Relaxed point defects in Li2Ag8Mg5Pb5S20 (I-4)

Each is one defect in a periodic cell, named by the atoms that it adds and removes. Nearby atoms may have rearranged, and its site needn't be the most stable one. Unless it was free, the lattice is the bulk crystal's, which may come from another functional.

One Ag vacancy (Ag15Li4Mg10Pb10S40), relaxed in r2SCAN+rVV10:
79
Lattice="0 0 11.3385 12.9864 0 0 0 12.9864 0" pbc="T T T"
Ag 7.744 2.573 0.014
Mg 9.017 11.657 0.037
Li 12.985 12.98 0.005
S 3.373 9.772 1.215
S 1.937 0.612 1.32
S 7.056 11.03 1.315
S 11.011 12.365 1.29
S 5.782 1.888 1.438
S 9.753 3.301 1.398
S 0.596 4.526 1.371
S 4.591 5.852 1.388
S 8.394 7.157 1.4
S 12.417 8.455 1.35
Pb 2.654 11.616 2.725
Pb 10.359 1.288 2.804
Ag 1.285 2.544 2.808
Pb 0.012 6.498 2.842
Ag 3.922 7.9 2.785
Pb 7.744 9.174 2.8
Ag 11.709 10.434 2.776
Li 6.487 12.911 2.767
Pb 5.184 3.885 2.857
Ag 9.021 5.221 2.91
S 8.353 0.679 4.209
S 9.76 9.725 4.249
S 4.598 12.278 4.207
S 12.313 1.883 4.3
S 3.202 3.274 4.309
S 11.025 5.908 4.316
S 2.004 7.097 4.28
S 5.877 8.441 4.344
S 0.695 11.058 4.251
S 7.093 4.526 4.388
Ag 3.891 1.225 5.646
Mg 5.168 10.387 5.648
Mg 0.027 12.947 5.649
Mg 7.777 2.557 5.669
Ag 11.716 3.906 5.696
Mg 2.62 5.197 5.706
Li 6.5 6.509 5.662
Mg 10.362 7.842 5.679
Ag 1.292 9.065 5.701
Ag 9.044 11.713 5.655
S 4.566 5.911 6.999
S 8.419 7.153 7.006
S 11.092 12.308 7.025
S 1.904 0.61 7.084
S 5.87 1.929 7.069
S 9.693 3.204 7.055
S 0.706 4.588 7.106
S 12.279 8.391 7.096
S 3.272 9.796 7.083
S 7.077 11.014 7.06
Ag 10.44 1.261 8.526
Pb 1.304 2.593 8.535
Ag 5.216 3.949 8.46
Pb 9.086 5.211 8.474
Li 12.981 6.496 8.48
Pb 3.937 7.826 8.538
Pb 11.688 10.372 8.549
Ag 7.639 9.019 8.571
Pb 6.426 12.944 8.573
Ag 2.673 11.725 8.67
S 11.092 5.8 9.889
S 1.88 7.182 9.867
S 9.671 9.767 9.944
S 8.457 0.596 9.954
S 12.36 1.946 10.031
S 3.298 3.199 9.961
S 7.145 4.62 9.98
S 0.629 11.033 10.036
S 5.726 8.54 10.116
S 4.623 12.243 10.142
Mg 3.896 1.255 11.337
Mg 11.658 3.904 11.323
Ag 2.596 5.237 11.307
Mg 6.482 6.568 11.324
Ag 10.396 7.774 11.324
Mg 1.388 9.081 11.33
